Relaxed structures: P3221 SiO2(10-10) on Ibam SiS2(100)

2 cells of SiO2(10-10) on 1 of SiS2(100), with [0001] along [001]; the film is strained by +2.6% and −2.6% in the plane and −0.2% along its normal. The learned potential PET-MAD placed the film on the substrate, for up to three pairs of terminations. DFT then relaxed up to 6 Å on each side of the interface, with the rest of the substrate held and the rest of the film rigid, and the same atoms of each slab alone.

The interface (60 O, 28 S and 44 Si atoms), relaxed in r2SCAN+rVV10:
132
Lattice="5.5245 0 0 0 9.4937 0 0 0 56" pbc="T T F"
S 0.016 1.127 7.496
S 2.779 8.351 7.487
Si 1.398 9.482 8.654
Si 4.161 9.481 8.655
S 2.78 1.13 9.809
S 0.018 8.331 9.801
S 0.009 3.623 10.351
S 2.771 5.868 10.358
Si 1.39 4.743 11.528
Si 4.152 4.742 11.527
S 2.772 3.606 12.688
S 0.009 5.869 12.697
S 0 1.128 13.156
S 2.762 8.365 13.156
Si 1.381 0 14.324
Si 4.143 0 14.324
S 2.762 1.128 15.491
S 0 8.365 15.491
S 0 3.619 15.946
S 2.762 5.875 15.946
Si 1.381 4.747 17.113
Si 4.143 4.747 17.113
S 2.762 3.619 18.281
S 0 5.875 18.281
S 0 1.128 18.736
S 2.762 8.365 18.736
Si 1.381 0 19.903
Si 4.143 0 19.903
S 2.762 1.128 21.07
S 0 8.365 21.07
S 5.41 3.707 21.465
S 2.649 6.014 21.601
Si 1.268 4.79 22.678
Si 4.018 4.779 22.679
S 2.637 3.6 23.773
S 5.402 5.803 23.936
S 1.752 8.767 24.382
S 4.691 0.898 24.757
Si 2.975 0.303 25.839
Si 0.162 8.854 25.772
S 3.847 7.766 26.437
S 2.335 2.09 26.789
O 0.918 8.95 27.218
O 1.895 4.509 27.467
O 5.01 5.74 27.961
O 4.527 0.801 28.322
Si 3.877 2.3 28.294
O 5.126 3.275 28.277
Si 0.606 4.577 28.333
Si 4.188 6.961 28.513
Si 0.245 9.348 28.677
O 2.813 6.8 29.321
O 5.154 7.992 29.296
O 1.32 0.447 29.671
O 3.037 2.467 29.666
O 0.966 4.931 29.926
Si 2.138 5.872 30.506
Si 2.33 1.337 30.561
O 3.381 5.049 31.14
O 3.431 0.318 31.151
O 1.521 2.097 31.714
O 1.5 6.831 31.659
O 4.627 3.014 32.296
O 4.621 7.759 32.31
Si 4.009 4.49 32.513
Si 4.016 9.229 32.532
Si 0.345 2.107 32.805
Si 0.345 6.854 32.805
O 5.246 0.641 33.039
O 5.246 5.388 33.039
O 2.818 4.474 33.613
O 2.818 9.221 33.613
O 0.976 2.636 34.191
O 0.976 7.383 34.191
Si 2.178 3.551 34.77
Si 2.178 8.298 34.77
O 3.38 2.636 35.349
O 3.38 7.383 35.349
O 1.541 4.476 35.928
O 1.541 9.223 35.928
O 4.633 0.64 36.501
O 4.633 5.387 36.501
Si 4.011 2.107 36.734
Si 4.011 6.854 36.734
Si 0.345 4.481 37.018
Si 0.345 9.228 37.018
O 5.246 3.014 37.252
O 5.246 7.761 37.252
O 2.818 2.101 37.826
O 2.818 6.848 37.826
O 0.976 0.263 38.404
O 0.976 5.01 38.404
Si 2.178 1.178 38.983
Si 2.178 5.925 38.983
O 3.38 0.263 39.562
O 3.38 5.01 39.562
O 1.541 2.102 40.14
O 1.541 6.849 40.14
O 4.633 3.013 40.714
O 4.633 7.76 40.714
Si 4.011 4.481 40.947
Si 4.011 9.227 40.947
Si 0.345 2.107 41.23
Si 0.345 6.854 41.23
O 5.246 0.641 41.465
O 5.246 5.388 41.465
O 2.818 4.474 42.039
O 2.818 9.221 42.039
O 0.968 2.646 42.617
O 0.968 7.393 42.617
Si 2.167 3.561 43.195
Si 2.167 8.308 43.195
O 3.345 2.643 43.811
O 3.345 7.39 43.811
O 1.54 4.491 44.355
O 1.54 9.238 44.355
O 4.62 0.636 44.875
O 4.62 5.383 44.875
Si 4.017 2.101 45.166
Si 4.017 6.848 45.166
Si 0.326 4.495 45.424
Si 0.326 9.242 45.424
O 5.245 3.023 45.664
O 5.245 7.77 45.664
O 2.87 1.995 46.313
O 2.87 6.742 46.313
O 0.924 0.339 46.805
O 0.924 5.085 46.805
Si 2.353 0.853 47.333
Si 2.353 5.6 47.333
O 3.106 0.282 48.509
O 3.106 5.029 48.509

The strained slab of P3221 SiO2(10-10) alone (60 O and 30 Si atoms), relaxed in r2SCAN+rVV10:
90
Lattice="5.5245 0 0 0 9.4937 0 0 0 35.84" pbc="T T F"
O 1.269 0.877 7.386
O 2.141 3.819 7.996
O 4.205 1.446 8.075
O 0.122 6.03 8.102
Si 0.128 0.648 8.383
Si 3.478 2.821 8.54
O 4.844 3.767 8.649
Si 0.756 4.503 8.622
O 4.978 8.556 8.577
Si 4.622 7.069 8.749
O 3.261 6.718 9.52
O 0.761 0.774 9.968
O 2.907 2.473 9.993
O 1.202 5.022 10.099
Si 2.096 1.3 10.729
Si 2.349 5.958 10.734
O 3.201 0.206 11.294
O 3.495 5.059 11.365
O 1.542 6.855 11.832
O 1.579 2.118 12.018
O 4.647 7.788 12.433
O 4.617 2.999 12.489
Si 4.023 4.457 12.748
Si 3.97 9.26 12.665
Si 0.337 2.11 12.996
Si 0.337 6.856 12.996
O 5.238 0.643 13.231
O 5.238 5.39 13.231
O 2.809 4.477 13.804
O 2.809 9.223 13.804
O 0.968 2.638 14.383
O 0.968 7.385 14.383
Si 2.17 3.553 14.961
Si 2.17 8.3 14.961
O 3.372 2.638 15.54
O 3.372 7.385 15.54
O 1.533 4.478 16.119
O 1.533 9.225 16.119
O 4.625 0.642 16.692
O 4.625 5.389 16.692
Si 4.003 2.109 16.926
Si 4.003 6.856 16.926
Si 0.337 4.483 17.209
Si 0.337 9.23 17.209
O 5.238 3.016 17.444
O 5.238 7.763 17.444
O 2.809 2.103 18.017
O 2.809 6.85 18.017
O 0.968 0.265 18.595
O 0.968 5.012 18.595
Si 2.17 1.18 19.174
Si 2.17 5.927 19.174
O 3.372 0.265 19.753
O 3.372 5.012 19.753
O 1.533 2.105 20.332
O 1.533 6.851 20.332
O 4.625 3.015 20.905
O 4.625 7.762 20.905
Si 4.003 4.483 21.139
Si 4.003 9.229 21.139
Si 0.337 2.11 21.422
Si 0.337 6.856 21.422
O 5.238 0.643 21.656
O 5.238 5.39 21.656
O 2.809 4.477 22.23
O 2.809 9.223 22.23
O 0.96 2.648 22.808
O 0.96 7.395 22.808
Si 2.159 3.563 23.386
Si 2.159 8.31 23.386
O 3.337 2.645 24.002
O 3.337 7.392 24.002
O 1.532 4.493 24.546
O 1.532 9.24 24.546
O 4.612 0.638 25.066
O 4.612 5.385 25.066
Si 4.009 2.103 25.358
Si 4.009 6.85 25.358
Si 0.318 4.497 25.615
Si 0.318 9.244 25.615
O 5.237 3.025 25.855
O 5.237 7.772 25.855
O 2.862 1.997 26.504
O 2.862 6.744 26.504
O 0.916 0.341 26.996
O 0.916 5.088 26.996
Si 2.345 0.855 27.525
Si 2.345 5.602 27.525
O 3.098 0.284 28.7
O 3.098 5.031 28.7

The interface (60 O, 28 S and 44 Si atoms), relaxed in r2SCAN+rVV10:
132
Lattice="5.5245 0 0 0 9.4937 0 0 0 56" pbc="T T F"
S 0.016 1.127 7.624
S 2.779 8.351 7.615
Si 1.398 9.482 8.782
Si 4.161 9.481 8.783
S 2.78 1.13 9.937
S 0.018 8.331 9.929
S 0.009 3.623 10.479
S 2.771 5.868 10.486
Si 1.39 4.743 11.655
Si 4.152 4.742 11.655
S 2.772 3.606 12.816
S 0.009 5.869 12.825
S 0 1.128 13.284
S 2.762 8.365 13.284
Si 1.381 0 14.451
Si 4.143 0 14.451
S 2.762 1.128 15.619
S 0 8.365 15.619
S 0 3.619 16.074
S 2.762 5.875 16.074
Si 1.381 4.747 17.241
Si 4.143 4.747 17.241
S 2.762 3.619 18.409
S 0 5.875 18.409
S 0 1.128 18.864
S 2.762 8.365 18.864
Si 1.381 0 20.031
Si 4.143 0 20.031
S 2.762 1.128 21.198
S 0 8.365 21.198
S 5.481 3.733 21.583
S 2.725 6.019 21.783
Si 1.337 4.779 22.832
Si 4.107 4.78 22.841
S 2.715 3.561 23.895
S 5.491 5.785 24.106
S 2.286 8.947 24.544
S 5.277 1.316 24.585
Si 3.762 0.407 25.707
Si 0.745 9.41 25.881
S 4.719 8.128 26.459
O 2.272 6.303 26.88
S 3.509 2.122 27.048
O 1.196 0.397 27.372
Si 2.222 1.142 28.347
Si 2.294 5.955 28.35
O 3.312 4.949 29.08
O 3.022 9.492 29.173
O 1.402 2.077 29.407
O 1.248 6.521 29.418
O 4.487 2.857 30.181
O 4.442 7.546 30.198
Si 3.901 9.056 30.432
Si 3.887 4.325 30.463
Si 0.26 1.957 30.55
Si 0.198 6.656 30.636
O 5.228 0.449 30.686
O 5.127 5.207 31.011
O 2.691 4.286 31.543
O 2.896 9.121 31.699
O 0.965 7.263 31.904
O 0.896 2.396 31.97
Si 2.046 3.305 32.655
Si 2.112 8.103 32.666
O 3.229 2.376 33.253
O 3.224 7.087 33.251
O 1.378 4.189 33.83
O 1.378 8.936 33.83
O 4.47 0.353 34.403
O 4.47 5.1 34.403
Si 3.849 1.821 34.637
Si 3.849 6.567 34.637
Si 0.182 4.194 34.92
Si 0.182 8.941 34.92
O 5.083 2.728 35.155
O 5.083 7.475 35.155
O 2.655 1.815 35.728
O 2.655 6.561 35.728
O 0.813 4.723 36.307
O 0.813 9.47 36.307
Si 2.015 0.891 36.885
Si 2.015 5.638 36.885
O 3.217 4.723 37.464
O 3.217 9.47 37.464
O 1.378 1.816 38.043
O 1.378 6.563 38.043
O 4.47 2.727 38.616
O 4.47 7.474 38.616
Si 3.849 4.194 38.85
Si 3.849 8.941 38.85
Si 0.182 1.821 39.133
Si 0.182 6.568 39.133
O 5.083 0.354 39.367
O 5.083 5.101 39.367
O 2.655 4.188 39.941
O 2.655 8.935 39.941
O 0.813 2.35 40.52
O 0.813 7.096 40.52
Si 2.015 3.265 41.098
Si 2.015 8.012 41.098
O 3.217 2.35 41.677
O 3.217 7.096 41.677
O 1.378 4.189 42.256
O 1.378 8.936 42.256
O 4.47 0.353 42.829
O 4.47 5.1 42.829
Si 3.849 1.821 43.063
Si 3.849 6.567 43.063
Si 0.189 4.191 43.346
Si 0.189 8.938 43.346
O 5.08 2.728 43.596
O 5.08 7.474 43.596
O 2.63 1.845 44.138
O 2.63 6.592 44.138
O 0.875 4.687 44.717
O 0.875 9.434 44.717
Si 2.027 0.903 45.308
Si 2.027 5.65 45.308
O 3.299 0.218 45.992
O 3.299 4.965 45.992
O 1.25 1.791 46.439
O 1.25 6.538 46.439
O 4.959 3.508 47.181
O 4.959 8.255 47.181
Si 5.522 2.076 47.332
Si 5.522 6.823 47.332
Si 3.663 4.497 47.549
Si 3.663 9.243 47.549
O 4.646 1.031 48.096
O 4.646 5.778 48.096
O 2.488 3.976 48.38
O 2.488 8.723 48.38

The strained slab of P3221 SiO2(10-10) alone (60 O and 30 Si atoms), relaxed in r2SCAN+rVV10:
90
Lattice="5.5245 0 0 0 9.4937 0 0 0 34.56" pbc="T T F"
O 2.014 6.076 6.546
O 1.222 0.523 6.774
Si 2.216 5.818 8.011
Si 1.93 0.753 8.079
O 3.242 0.014 8.655
O 3.287 4.809 8.674
O 1.41 1.762 9.243
O 1.371 6.49 9.216
O 4.492 2.748 9.802
O 4.478 7.477 9.802
Si 3.87 8.956 10.036
Si 3.868 4.215 10.055
Si 0.197 1.83 10.314
Si 0.193 6.563 10.316
O 5.111 0.356 10.551
O 5.1 5.106 10.606
O 2.658 4.193 11.127
O 2.676 8.952 11.13
O 0.819 2.361 11.704
O 0.832 7.123 11.686
Si 2.02 3.273 12.287
Si 2.029 8.028 12.285
O 3.22 2.355 12.866
O 3.223 7.105 12.866
O 1.382 4.196 13.445
O 1.382 8.943 13.445
O 4.473 0.36 14.018
O 4.473 5.107 14.018
Si 3.852 1.827 14.252
Si 3.852 6.574 14.252
Si 0.185 4.201 14.535
Si 0.185 8.948 14.535
O 5.087 2.735 14.77
O 5.087 7.481 14.77
O 2.658 1.821 15.344
O 2.658 6.568 15.344
O 0.817 4.73 15.922
O 0.817 9.476 15.922
Si 2.019 0.898 16.5
Si 2.019 5.645 16.5
O 3.221 4.73 17.079
O 3.221 9.477 17.079
O 1.382 1.823 17.658
O 1.382 6.57 17.658
O 4.473 2.733 18.231
O 4.473 7.48 18.231
Si 3.852 4.201 18.465
Si 3.852 8.947 18.465
Si 0.185 1.828 18.748
Si 0.185 6.574 18.748
O 5.087 0.361 18.983
O 5.087 5.108 18.983
O 2.658 4.195 19.556
O 2.658 8.942 19.556
O 0.817 2.356 20.135
O 0.817 7.103 20.135
Si 2.019 3.272 20.713
Si 2.019 8.018 20.713
O 3.221 2.356 21.292
O 3.221 7.103 21.292
O 1.382 4.196 21.871
O 1.382 8.943 21.871
O 4.473 0.36 22.444
O 4.473 5.107 22.444
Si 3.852 1.827 22.678
Si 3.852 6.574 22.678
Si 0.193 4.198 22.961
Si 0.193 8.945 22.961
O 5.084 2.734 23.211
O 5.084 7.481 23.211
O 2.633 1.852 23.753
O 2.633 6.599 23.753
O 0.879 4.694 24.332
O 0.879 9.44 24.332
Si 2.03 0.91 24.923
Si 2.03 5.656 24.923
O 3.302 0.225 25.607
O 3.302 4.971 25.607
O 1.254 1.798 26.054
O 1.254 6.545 26.054
O 4.962 3.514 26.796
O 4.962 8.261 26.796
Si 0.001 2.082 26.947
Si 0.001 6.829 26.947
Si 3.667 4.503 27.165
Si 3.667 9.25 27.165
O 4.65 1.038 27.711
O 4.65 5.785 27.711
O 2.491 3.982 27.995
O 2.491 8.729 27.995
